Relaxed structures: ZrS2 on PtSeS

In the stack, the two sheets are strained by up to about 3% to share a cell.

The stack (Pt7S21Se7Zr7), relaxed in r2SCAN+rVV10:
42
Lattice="9.6371 0 0 -4.8186 8.346 0 0 0 22.7225" pbc="T T F"
Se 2.064 0.399 7.021
Se 8.259 1.588 7.021
Se 4.819 2.782 7.019
Se 1.377 3.974 7.021
Se -2.065 5.167 7.021
Se 4.131 6.358 7.022
Se 0.688 7.551 7.02
Pt 0 -0.001 8.356
Pt 6.195 1.192 8.352
Pt 2.754 2.384 8.352
Pt -0.689 3.576 8.351
Pt 5.507 4.769 8.353
Pt 2.066 5.962 8.352
Pt -1.378 7.154 8.352
S -0.003 5.563 9.546
S 4.13 0.794 9.561
S 0.694 1.987 9.556
S 6.885 3.176 9.559
S 3.443 4.377 9.556
S -3.443 6.753 9.562
S 2.75 7.953 9.559
S 5.82 0.965 12.818
S -0.382 2.157 12.824
S 3.061 3.345 12.825
S 6.504 4.545 12.82
S 0.313 5.735 12.836
S 3.755 6.923 12.821
S -2.444 8.119 12.819
Zr 0.309 0.17 14.279
Zr 3.751 1.363 14.28
Zr 7.194 2.554 14.279
Zr 0.999 3.748 14.279
Zr 4.441 4.94 14.28
Zr -1.755 6.131 14.281
Zr 1.687 7.324 14.281
S 7.882 0.566 15.74
S 1.686 1.759 15.739
S 5.129 2.952 15.739
S -1.069 4.143 15.74
S 2.378 5.336 15.74
S 5.816 6.531 15.74
S -0.379 7.724 15.74
